Relaxed structures from a DFT study of a Si dangling bond (backed by three C) near the interface of SiO2 on the polar faces of 4H-SiC

They can include metastable forms and reference structures, such as a clean host or a free molecule. Learned potentials proposed many of the starting structures, and made any amorphous part.

A reaction's end (C91H8O63Si120, charge -1, net moment 1 μB), relaxed in r2SCAN:
282
Lattice="11.0972 0 0 -0.4268 11.089 0 -0.8096 0.6209 25.9901" pbc="T T T"
C 4.06 4.633 0.496
C 4.932 1.632 0.64
C 3.17 7.622 0.619
C 7.963 1.038 0.727
C 0.973 5.298 0.72
C 6.158 6.86 0.691
C 8.276 9.025 0.69
C 10.851 0.108 0.753
C 1.887 2.378 0.751
C 10.016 3.048 0.776
C 7.034 3.886 0.767
C 9.184 6.064 0.806
C 0.183 8.285 0.794
C 5.305 9.813 0.773
C 2.318 10.557 0.75
Si 3.626 2.896 1.229
Si 2.754 5.85 1.167
Si 6.598 2.172 1.341
Si 5.739 5.126 1.287
Si 7.854 7.318 1.345
Si 4.878 8.082 1.327
Si 1.896 8.815 1.338
Si 7.034 10.318 1.265
Si 1.46 0.658 1.373
Si 0.607 3.576 1.378
Si 8.739 4.314 1.383
Si -0.225 6.582 1.43
Si 9.983 9.496 1.37
Si 4.035 11.039 1.356
Si 9.634 1.361 1.488
C 2.752 5.839 3.119
C 6.597 2.146 3.226
C 3.621 2.894 3.154
C 5.73 5.107 3.185
C 7.878 7.315 3.225
C 4.879 8.068 3.208
C 1.906 8.801 3.224
C 7.036 10.307 3.183
C 4.036 11.031 3.232
C 1.469 0.664 3.251
C 9.604 1.383 3.321
C 0.621 3.605 3.254
C 8.739 4.352 3.253
C -0.22 6.568 3.281
C 10.001 9.517 3.25
Si 5.312 3.382 3.837
Si 2.343 4.121 3.819
Si 7.441 5.59 3.85
Si 4.45 6.336 3.82
Si 6.593 8.566 3.834
Si 6.173 0.424 3.857
Si 3.186 1.173 3.852
Si 0.212 1.892 3.918
Si 8.301 2.628 3.886
Si 10.448 4.84 3.889
Si 1.498 7.068 3.85
Si 9.584 7.8 3.886
Si 3.608 9.302 3.862
Si 0.62 10.022 3.878
Si 8.729 10.746 3.896
C 6.172 0.411 5.746
C 5.316 3.375 5.734
C 2.346 4.12 5.727
C 7.447 5.591 5.737
C 4.457 6.337 5.721
C 1.496 7.069 5.743
C 6.592 8.56 5.73
C 3.186 1.166 5.75
C 0.204 1.894 5.789
C 8.301 2.627 5.763
C 10.447 4.846 5.765
C 9.588 7.803 5.766
C 3.609 9.298 5.754
C 0.623 10.025 5.769
C 8.727 10.75 5.774
Si 1.484 0.664 6.406
Si 9.583 1.391 6.389
Si 6.589 2.132 6.377
Si 3.616 2.885 6.384
Si 0.644 3.626 6.386
Si 8.733 4.358 6.375
Si 5.735 5.105 6.358
Si 2.765 5.839 6.385
Si -0.213 6.575 6.379
Si 7.868 7.322 6.366
Si 4.886 8.061 6.373
Si 1.909 8.793 6.396
Si 10.014 9.527 6.405
Si 7.018 10.273 6.397
Si 4.038 11.02 6.391
C 8.739 4.356 8.246
C 5.736 5.106 8.234
C 7.865 7.328 8.236
C 1.482 0.666 8.289
C 9.582 1.389 8.256
C 6.587 2.122 8.254
C 3.618 2.876 8.275
C 0.65 3.628 8.26
C 2.764 5.836 8.278
C -0.208 6.581 8.251
C 4.887 8.058 8.263
C 1.907 8.793 8.281
C 10.014 9.532 8.284
C 7.016 10.276 8.283
C 4.036 11.014 8.282
Si 7.003 3.853 8.839
Si 9.168 6.114 8.844
Si 7.88 0.914 8.92
Si 4.888 1.644 8.94
Si 1.914 2.397 8.932
Si 10.046 3.105 8.859
Si 4.044 4.598 8.912
Si 1.057 5.348 8.929
Si 6.167 6.826 8.893
Si 3.187 7.562 8.929
Si 0.2 8.298 8.925
Si 8.298 9.041 8.912
Si 5.31 9.778 8.926
Si 2.332 10.518 8.93
Si -0.659 11.264 8.918
C 10.062 3.096 10.714
C 7.003 3.84 10.685
C 9.17 6.124 10.688
C 7.885 0.919 10.824
C 1.914 2.406 10.833
C 4.059 4.59 10.801
C 1.061 5.351 10.836
C 6.165 6.822 10.783
C 3.186 7.562 10.827
C 0.187 8.3 10.81
C 8.29 9.042 10.799
C 5.308 9.776 10.824
C 2.324 10.518 10.811
C -0.665 11.275 10.804
C 4.891 1.638 10.861
Si 8.747 4.359 11.116
Si 1.473 0.671 11.432
Si 5.787 5.079 11.388
Si 2.791 5.827 11.447
Si 7.877 7.298 11.407
Si 10.003 9.548 11.42
Si 7.017 10.276 11.446
Si 9.594 1.427 11.464
Si 6.614 2.158 11.454
Si 3.614 2.887 11.497
Si 0.615 3.63 11.47
Si -0.246 6.576 11.465
Si 4.891 8.051 11.47
Si 1.883 8.788 11.476
Si 4.017 10.987 11.487
C 8.763 4.339 12.837
C 1.461 0.69 13.287
C 5.875 5.05 13.266
C 2.978 5.706 13.299
C -0.344 6.56 13.337
C 7.856 7.286 13.3
C 1.85 8.831 13.318
C 9.972 9.587 13.278
C 7.002 10.286 13.328
C 9.586 1.466 13.442
C 6.632 2.167 13.384
C 0.582 3.646 13.415
C 4.896 8.041 13.403
C 4.017 10.966 13.403
C 3.607 2.879 13.452
Si 7.662 5.44 13.804
H 2.333 6.473 13.789
Si 8.366 2.887 13.891
Si 10.213 4.823 13.866
Si 4.643 6.261 13.908
Si 9.549 7.845 13.88
Si 0.582 10.038 13.928
Si 8.706 10.795 13.933
Si 6.156 0.426 13.964
Si 3.162 1.126 13.963
Si 0.23 1.9 14.002
Si 5.363 3.395 13.96
Si 2.292 4.154 14.031
Si 6.617 8.539 13.968
Si 3.519 9.2 14.026
Si 0.955 7.479 14.477
C 8.726 4.407 15.159
O 9.355 7.935 15.513
O 6.045 0.457 15.586
O 2.964 1.054 15.604
O 5.506 3.61 15.599
O 2.054 4.462 15.645
O 4.842 6.161 15.551
O 6.871 8.634 15.615
O 0.626 10.295 15.572
O 8.674 10.552 15.573
O 0.436 1.736 15.676
O 3.345 8.993 15.666
Si 8.377 9.053 16.147
Si 1.529 0.61 16.237
H 8.697 4.452 16.245
Si 5.2 4.907 16.52
Si 6.197 0.765 17.145
H 10.385 1.781 17.079
Si 2.412 5.144 17.073
O 2.449 6.753 17.094
Si 3.047 8.261 17.091
O 7.421 1.805 17.329
O 3.894 4.588 17.424
O 6.29 5.265 17.66
O 8.674 9.018 17.717
O 1.657 0.467 17.845
O 4.864 1.478 17.751
O 4.5 8.193 17.803
O 9.998 1.557 17.939
O 6.043 10.426 17.882
O 2.06 9.124 18.057
O 1.502 4.587 18.301
Si 8.591 2.175 18.378
O 8.714 3.797 18.528
Si 5.541 9.078 18.639
O 8.926 6.518 18.704
Si 8.351 8.021 18.939
Si 1.464 10.35 18.927
O 6.739 8.074 19.063
Si 4.543 2.232 19.151
Si 5.873 5.049 19.249
O 2.982 2.616 19.295
O 5.479 3.495 19.438
Si 8.685 5.108 19.481
Si 1.871 3.727 19.633
O 0.047 10.044 19.641
H 4.823 5.95 19.711
O 8.155 1.469 19.773
O 4.833 9.562 19.998
O 7.213 5.25 20.142
O 0.511 3.03 20.182
O 2.485 10.68 20.172
O 4.954 1.175 20.297
O 9.018 8.623 20.274
O 9.788 4.905 20.642
Si 4.037 10.778 20.673
Si 10.077 9.717 20.806
O 2.421 4.678 20.862
Si 8.662 1.191 21.273
Si -0.53 3.634 21.281
O 9.252 11.015 21.319
O 9.51 2.506 21.723
O 1.049 6.723 21.746
O -0.246 9.042 22.065
O 7.344 0.95 22.208
Si 1.646 5.269 22.162
O 4.502 10.688 22.228
O 0.401 4.244 22.486
Si 0.186 7.657 22.748
Si 5.618 11.534 23.061
O 9.963 6.807 23.198
O 2.529 5.526 23.498
O 5.227 1.581 23.84
O 1.134 7.932 24.041
O 8.838 4.462 24.093
O 4.09 3.702 24.214
O 9.773 2.033 24.31
O 5.079 5.987 24.304
O 3.933 8.176 24.262
O 6.675 8.246 24.272
O 2.393 10.117 24.331
O 8.708 10.376 24.325
O 6.16 10.652 24.291
O 0.001 11.232 24.327
O 2.621 1.581 24.36
Si 9.594 5.881 24.465
Si 3.672 5.181 24.599
Si 4.072 2.208 24.749
Si 5.32 7.511 24.815
Si 2.439 8.561 24.761
Si 7.314 9.672 24.828
Si 1.5 11.317 24.9
Si 9.634 11.624 24.881
Si 8.805 3.122 25.039
O 7.453 2.138 25.318
O -0.09 5.669 25.278
O 8.549 6.764 25.346
H 0.995 3.011 25.646
H 6.257 4.495 25.663
H -0.645 8.859 25.689
H 4.464 10.445 25.671

A reaction's end (C91H8O63Si120, charge -1, net moment 1 μB), relaxed in r2SCAN:
282
Lattice="11.0972 0 0 -0.4268 11.089 0 -0.8096 0.6209 25.9901" pbc="T T T"
C 4.059 4.632 0.497
C 4.93 1.631 0.639
C 3.168 7.622 0.62
C 7.959 1.038 0.728
C 0.97 5.298 0.72
C 6.156 6.86 0.693
C 8.274 9.024 0.693
C 2.316 10.556 0.75
C 10.849 0.107 0.754
C 1.884 2.378 0.75
C 10.012 3.048 0.776
C 7.031 3.886 0.769
C 9.181 6.063 0.805
C 0.181 8.285 0.794
C 5.302 9.812 0.774
Si 3.623 2.894 1.228
Si 2.751 5.85 1.166
Si 6.594 2.171 1.342
Si 5.736 5.126 1.288
Si 7.852 7.318 1.346
Si 4.875 8.082 1.327
Si 1.893 8.815 1.337
Si 7.031 10.318 1.265
Si 1.457 0.657 1.373
Si 0.604 3.575 1.378
Si 8.736 4.314 1.383
Si -0.227 6.581 1.429
Si 9.981 9.495 1.371
Si 4.032 11.039 1.356
Si 9.631 1.361 1.488
C 2.748 5.839 3.118
C 6.592 2.147 3.226
C 3.617 2.894 3.154
C 5.726 5.108 3.186
C 7.873 7.315 3.225
C 4.875 8.068 3.208
C 1.902 8.801 3.224
C 7.032 10.308 3.183
C 4.032 11.032 3.232
C 1.465 0.664 3.251
C 9.6 1.383 3.321
C 0.616 3.605 3.254
C 8.734 4.352 3.253
C -0.224 6.568 3.28
C 9.998 9.517 3.251
Si 5.307 3.382 3.837
Si 2.338 4.122 3.818
Si 7.436 5.59 3.85
Si 4.445 6.337 3.82
Si 1.494 7.068 3.849
Si 6.589 8.567 3.833
Si 6.168 0.424 3.856
Si 3.182 1.174 3.852
Si 0.208 1.891 3.917
Si 8.296 2.628 3.885
Si 10.443 4.84 3.888
Si 9.579 7.8 3.886
Si 3.603 9.302 3.862
Si 0.616 10.022 3.878
Si 8.724 10.746 3.896
C 6.167 0.412 5.745
C 5.31 3.376 5.734
C 2.34 4.122 5.726
C 7.44 5.592 5.737
C 4.45 6.34 5.72
C 1.49 7.07 5.742
C 6.587 8.561 5.729
C 3.18 1.168 5.751
C 0.198 1.894 5.788
C 8.295 2.627 5.762
C 10.441 4.846 5.764
C 9.582 7.803 5.765
C 3.603 9.299 5.753
C 0.618 10.025 5.769
C 8.723 10.75 5.774
Si 1.478 0.665 6.406
Si 9.577 1.391 6.388
Si 6.583 2.133 6.375
Si 3.609 2.888 6.384
Si 0.638 3.626 6.384
Si 8.725 4.357 6.372
Si 5.727 5.108 6.357
Si 2.759 5.841 6.384
Si -0.219 6.575 6.377
Si 7.861 7.324 6.365
Si 4.881 8.063 6.373
Si 1.904 8.794 6.395
Si 10.009 9.526 6.405
Si 7.013 10.273 6.397
Si 4.033 11.022 6.39
C 8.728 4.354 8.243
C 5.723 5.11 8.231
C -0.217 6.58 8.248
C 7.858 7.33 8.236
C 1.475 0.668 8.29
C 9.575 1.388 8.257
C 6.578 2.123 8.252
C 3.608 2.882 8.276
C 0.642 3.628 8.257
C 2.755 5.841 8.276
C 4.883 8.063 8.262
C 1.903 8.795 8.28
C 10.011 9.53 8.286
C 7.012 10.277 8.284
C 4.031 11.018 8.28
Si 6.986 3.856 8.835
Si 9.156 6.111 8.835
Si 7.871 0.916 8.919
Si 4.877 1.65 8.94
Si 1.906 2.399 8.931
Si 10.037 3.105 8.856
Si 4.032 4.605 8.917
Si 1.049 5.347 8.924
Si 6.158 6.828 8.893
Si 3.185 7.566 8.929
Si 0.199 8.296 8.923
Si 8.294 9.042 8.913
Si 5.305 9.783 8.927
Si 2.329 10.521 8.927
Si -0.666 11.262 8.918
C 10.049 3.094 10.713
C 6.974 3.846 10.678
C 9.152 6.113 10.679
C 7.875 0.922 10.824
C 1.9 2.408 10.833
C 4.036 4.605 10.805
C 1.048 5.345 10.827
C 6.157 6.827 10.783
C 3.195 7.569 10.825
C 0.198 8.286 10.815
C 8.294 9.041 10.804
C 5.307 9.788 10.824
C 2.325 10.523 10.806
C -0.671 11.268 10.807
C 4.874 1.651 10.858
Si 8.72 4.347 11.106
Si 1.472 0.669 11.424
Si 6.596 2.163 11.449
Si 5.759 5.09 11.396
Si -0.263 6.552 11.424
Si 7.867 7.294 11.401
Si 10.017 9.532 11.418
Si 7.017 10.278 11.449
Si 9.585 1.424 11.461
Si 3.595 2.907 11.502
Si 0.603 3.628 11.471
Si 2.769 5.845 11.473
Si 4.901 8.065 11.48
Si 1.908 8.791 11.469
Si 4.018 11.002 11.488
C 8.69 4.294 12.825
C 1.47 0.675 13.279
C 5.814 5.075 13.273
C 2.85 5.83 13.321
C -0.495 6.454 13.284
C 7.855 7.269 13.294
C 1.935 8.843 13.314
C 10.018 9.542 13.286
C 7.025 10.287 13.335
C 9.581 1.448 13.435
C 6.602 2.17 13.377
C 0.553 3.637 13.427
C 4.932 8.077 13.407
C 4.036 11.008 13.403
C 3.572 2.922 13.455
Si 7.61 5.418 13.798
Si 8.318 2.851 13.884
Si 10.125 4.737 13.858
Si 4.556 6.316 13.932
H 0.419 6.633 13.927
Si 9.534 7.808 13.862
Si 0.637 10.022 13.904
Si 8.735 10.774 13.938
Si 6.169 0.437 13.963
Si 3.164 1.156 13.963
Si 0.225 1.877 14.002
Si 5.332 3.413 13.959
Si 2.252 4.227 14.034
Si 6.647 8.536 13.965
Si 3.593 9.253 14.075
Si 2.007 7.225 14.366
C 8.67 4.365 15.151
O 9.508 7.941 15.496
O 6.08 0.456 15.584
O 2.953 1.059 15.598
O 5.494 3.603 15.599
O 4.857 6.163 15.562
O 6.973 8.587 15.606
O 0.672 10.22 15.554
O 8.734 10.53 15.575
O 0.418 1.663 15.668
O 2.044 4.493 15.669
O 3.447 9.213 15.751
Si 8.473 9.02 16.139
Si 1.536 0.557 16.225
H 8.65 4.406 16.237
Si 5.206 4.904 16.522
Si 6.219 0.756 17.145
H 10.394 1.726 17.092
Si 2.424 5.166 17.103
Si 3.094 8.291 17.084
O 2.474 6.777 17.193
O 7.437 1.804 17.331
O 3.903 4.588 17.431
O 6.307 5.251 17.656
O 8.75 8.977 17.709
O 1.653 0.441 17.832
O 4.881 1.458 17.754
O 4.55 8.179 17.793
O 6.087 10.42 17.877
O 10.008 1.522 17.957
O 2.102 9.128 18.073
O 1.513 4.585 18.32
Si 8.605 2.159 18.385
O 8.743 3.779 18.529
Si 5.579 9.073 18.631
O 8.954 6.494 18.705
Si 8.392 8.001 18.939
Si 1.487 10.344 18.933
O 6.782 8.077 19.059
Si 4.56 2.22 19.151
Si 5.891 5.038 19.245
O 2.998 2.605 19.295
O 5.494 3.485 19.434
Si 8.706 5.088 19.484
Si 1.888 3.714 19.642
H 4.846 5.943 19.711
O 0.071 10.038 19.653
O 8.158 1.462 19.781
O 4.856 9.561 19.983
O 7.233 5.234 20.139
O 0.53 3.012 20.191
O 2.506 10.686 20.175
O 4.977 1.17 20.302
O 9.056 8.599 20.276
O 9.803 4.886 20.651
Si 4.061 10.771 20.668
Si -0.999 9.707 20.811
O 2.436 4.662 20.875
Si 8.672 1.177 21.278
Si -0.513 3.615 21.287
O 9.256 10.997 21.317
O 9.528 2.486 21.728
O 1.053 6.71 21.75
O -0.229 9.038 22.076
O 7.356 0.943 22.217
Si 1.653 5.258 22.168
O 4.522 10.671 22.224
O 0.412 4.229 22.495
Si 0.193 7.647 22.751
Si 5.624 11.527 23.063
O 9.964 6.803 23.198
O 2.533 5.522 23.504
O 5.222 1.573 23.832
O 1.138 7.919 24.046
O 8.834 4.461 24.093
O 4.1 3.7 24.217
O 9.767 2.031 24.312
O 5.081 5.987 24.307
O 3.933 8.178 24.264
O 6.675 8.246 24.273
O 2.388 10.114 24.329
O 8.708 10.374 24.327
O 6.161 10.654 24.302
O -0.001 11.236 24.326
O 2.621 1.58 24.36
Si 9.591 5.879 24.464
Si 3.676 5.178 24.603
Si 4.073 2.204 24.747
Si 5.319 7.511 24.816
Si 2.439 8.559 24.763
Si 7.314 9.671 24.831
Si 1.498 11.316 24.899
Si 9.632 11.624 24.882
Si 8.799 3.122 25.04
O 7.447 2.14 25.318
O -0.093 5.664 25.278
O 8.547 6.763 25.346
H 0.991 3.01 25.645
H 6.253 4.495 25.664
H -0.648 8.859 25.689
H 4.46 10.444 25.671

A reaction's end (C91H8O63Si120, charge -1, net moment 1 μB), relaxed in r2SCAN:
282
Lattice="11.0972 0 0 -0.4268 11.089 0 -0.8096 0.6209 25.9901" pbc="T T T"
C 4.062 4.638 0.494
C 4.934 1.637 0.636
C 3.172 7.631 0.62
C 7.962 1.048 0.731
C 1.89 2.386 0.749
C 0.975 5.303 0.724
C 6.161 6.865 0.692
C 8.278 9.031 0.694
C 10.852 0.113 0.753
C 10.014 3.057 0.773
C 7.032 3.894 0.77
C 9.184 6.069 0.806
C 0.184 8.292 0.795
C 5.305 9.818 0.776
C 2.318 10.565 0.75
Si 3.63 2.901 1.228
Si 2.761 5.856 1.167
Si 6.593 2.18 1.344
Si 5.735 5.132 1.292
Si 7.855 7.325 1.347
Si 4.88 8.086 1.331
Si 1.896 8.823 1.336
Si 7.035 10.324 1.27
Si 1.458 0.668 1.375
Si 0.607 3.577 1.38
Si 8.738 4.32 1.381
Si -0.225 6.588 1.43
Si 9.984 9.503 1.372
Si 4.035 11.047 1.355
Si 9.64 1.369 1.49
C 2.753 5.842 3.119
C 6.592 2.15 3.228
C 3.618 2.898 3.158
C 5.728 5.112 3.191
C 7.876 7.318 3.229
C 4.878 8.073 3.212
C 1.906 8.803 3.224
C 7.035 10.308 3.187
C 4.036 11.038 3.234
C 1.469 0.666 3.255
C 9.601 1.389 3.324
C 0.618 3.609 3.255
C 8.736 4.355 3.254
C -0.223 6.573 3.282
C 10 9.523 3.254
Si 5.309 3.384 3.833
Si 2.337 4.124 3.817
Si 7.437 5.592 3.849
Si 4.448 6.341 3.814
Si 1.497 7.067 3.846
Si 6.59 8.57 3.83
Si 6.173 0.426 3.855
Si 3.183 1.176 3.851
Si 0.21 1.894 3.908
Si 8.296 2.628 3.885
Si 10.447 4.842 3.885
Si 9.582 7.803 3.881
Si 3.607 9.306 3.859
Si 0.621 10.024 3.874
Si 8.723 10.753 3.891
C 5.31 3.372 5.739
C 2.342 4.116 5.731
C 7.44 5.588 5.742
C 4.451 6.334 5.724
C 1.491 7.065 5.743
C 6.589 8.556 5.733
C 6.168 0.409 5.75
C 3.183 1.163 5.757
C 0.199 1.889 5.789
C 8.295 2.625 5.767
C 10.44 4.842 5.766
C 9.582 7.799 5.767
C 3.605 9.294 5.755
C 0.62 10.021 5.771
C 8.722 10.747 5.775
Si 1.48 0.661 6.399
Si 9.577 1.389 6.383
Si 6.585 2.131 6.375
Si 3.611 2.884 6.382
Si 0.639 3.621 6.377
Si 8.725 4.354 6.369
Si 5.728 5.103 6.357
Si 2.759 5.836 6.378
Si -0.217 6.571 6.369
Si 7.863 7.32 6.36
Si 4.883 8.059 6.367
Si 1.906 8.79 6.386
Si 10.009 9.525 6.395
Si 7.013 10.271 6.392
Si 4.035 11.017 6.386
C 5.727 5.11 8.245
C -0.213 6.581 8.249
C 7.863 7.33 8.241
C 1.479 0.668 8.293
C 9.577 1.391 8.26
C 6.581 2.126 8.262
C 3.614 2.885 8.287
C 0.644 3.626 8.26
C 8.731 4.356 8.252
C 2.76 5.84 8.281
C 4.886 8.063 8.267
C 1.907 8.795 8.281
C 10.011 9.534 8.283
C 7.015 10.277 8.287
C 4.035 11.02 8.288
Si 6.993 3.857 8.841
Si 9.162 6.112 8.832
Si 7.874 0.917 8.915
Si 4.883 1.651 8.94
Si 1.91 2.4 8.924
Si 10.039 3.107 8.854
Si 4.035 4.608 8.919
Si 1.053 5.346 8.91
Si 6.164 6.831 8.89
Si 3.189 7.564 8.917
Si 0.198 8.301 8.903
Si 8.297 9.045 8.905
Si 5.309 9.783 8.921
Si 2.331 10.522 8.916
Si -0.664 11.265 8.909
C 10.05 3.099 10.718
C 6.987 3.852 10.696
C 9.162 6.121 10.685
C 7.879 0.926 10.832
C 1.91 2.412 10.834
C 4.039 4.612 10.829
C 1.052 5.346 10.825
C 6.168 6.832 10.792
C 3.193 7.571 10.827
C 0.195 8.299 10.797
C 8.297 9.049 10.803
C 5.31 9.786 10.83
C 2.328 10.527 10.809
C -0.666 11.275 10.804
C 4.882 1.652 10.872
Si 8.733 4.357 11.117
Si 1.472 0.678 11.416
Si 5.772 5.093 11.399
Si -0.258 6.564 11.406
Si 7.884 7.302 11.398
Si 1.897 8.802 11.425
Si 10.014 9.544 11.403
Si 7.022 10.281 11.446
Si 9.59 1.429 11.458
Si 6.605 2.168 11.457
Si 3.604 2.903 11.503
Si 0.603 3.622 11.462
Si 2.765 5.846 11.459
Si 4.903 8.061 11.469
Si 4.022 11 11.482
C 8.738 4.338 12.843
C 1.477 0.675 13.277
C 5.815 5.079 13.284
C -0.286 6.534 13.311
C 7.9 7.271 13.299
C 1.877 8.795 13.305
C 10.016 9.559 13.278
C 7.02 10.279 13.339
C 9.584 1.453 13.441
C 6.619 2.176 13.395
C 0.565 3.625 13.42
C 2.782 5.858 13.37
C 4.918 8.054 13.417
C 4.02 10.979 13.409
C 3.582 2.919 13.471
Si 7.635 5.439 13.818
Si 8.355 2.876 13.902
Si 10.197 4.793 13.868
Si 4.552 6.298 13.932
Si 1.419 7.071 13.907
Si 9.596 7.815 13.859
Si 0.617 10.044 13.896
Si 8.729 10.78 13.94
Si 6.169 0.427 13.972
Si 3.163 1.146 13.969
Si 0.225 1.873 13.998
Si 5.346 3.411 13.969
Si 2.247 4.193 14.05
Si 6.661 8.527 13.974
Si 3.556 9.216 14.039
C 8.721 4.404 15.168
H 1.263 7.144 15.355
O 9.537 7.949 15.494
O 0.671 10.212 15.547
O 6.051 0.429 15.592
O 2.959 1.027 15.605
O 5.501 3.619 15.608
O 4.781 6.162 15.568
O 6.985 8.568 15.613
O 8.733 10.524 15.577
O 0.428 1.66 15.666
O 2.002 4.473 15.673
O 3.327 8.944 15.663
Si 8.485 9.012 16.141
Si 1.532 0.547 16.229
H 8.706 4.444 16.254
Si 5.181 4.911 16.53
Si 6.213 0.749 17.15
H 10.385 1.74 17.085
Si 2.398 5.13 17.107
O 2.437 6.747 17.112
Si 3.078 8.242 17.117
O 7.437 1.788 17.322
O 3.879 4.571 17.431
O 4.875 1.458 17.75
O 6.274 5.278 17.662
O 8.751 8.966 17.712
O 4.542 8.171 17.791
O 1.226 11.506 17.833
O 6.07 10.409 17.879
O 10.007 1.529 17.951
O 2.094 9.105 18.076
O 1.494 4.578 18.333
Si 8.599 2.153 18.385
O 8.72 3.775 18.522
Si 5.571 9.065 18.642
O 8.944 6.484 18.702
Si 8.387 7.991 18.945
Si 1.476 10.326 18.944
O 6.775 8.069 19.055
Si 4.55 2.214 19.15
O 2.988 2.599 19.287
Si 5.88 5.037 19.257
O 5.485 3.481 19.422
Si 8.699 5.079 19.487
O 0.058 10.016 19.643
Si 1.877 3.703 19.658
H 4.83 5.933 19.731
O 8.152 1.452 19.775
O 4.836 9.545 19.984
O 7.224 5.231 20.14
O 0.522 2.997 20.199
O 2.496 10.67 20.178
O 4.965 1.157 20.292
O 9.046 8.588 20.281
O 9.801 4.874 20.643
Si 4.051 10.761 20.679
Si 10.09 9.695 20.817
O 2.431 4.654 20.878
Si 8.662 1.169 21.278
Si -0.52 3.607 21.298
O 9.252 10.991 21.303
O 9.514 2.481 21.722
O 1.05 6.703 21.746
O -0.225 9.033 22.07
O 7.343 0.932 22.204
Si 1.652 5.255 22.177
O 4.52 10.664 22.226
O 0.41 4.223 22.494
Si 0.199 7.643 22.758
Si 5.619 11.526 23.072
O 9.968 6.804 23.197
O 2.534 5.518 23.503
O 5.213 1.578 23.818
O 1.152 7.922 24.038
O 8.845 4.465 24.084
O 4.109 3.706 24.208
O 9.761 2.035 24.308
O 5.08 5.998 24.298
O 3.939 8.192 24.262
O 6.676 8.255 24.267
O 2.385 10.123 24.322
O 8.707 10.383 24.319
O 6.161 10.659 24.305
O -0.001 11.244 24.323
O 2.619 1.59 24.354
Si 9.594 5.883 24.47
Si 3.681 5.181 24.608
Si 4.071 2.212 24.748
Si 5.322 7.519 24.819
Si 2.445 8.571 24.768
Si 7.318 9.675 24.835
Si 1.499 11.326 24.902
Si 9.633 11.631 24.885
Si 8.798 3.13 25.041
O 7.442 2.153 25.316
O -0.089 5.676 25.278
O 8.548 6.77 25.344
H 0.998 3.019 25.645
H 6.256 4.502 25.666
H -0.646 8.865 25.69
H 4.463 10.45 25.674
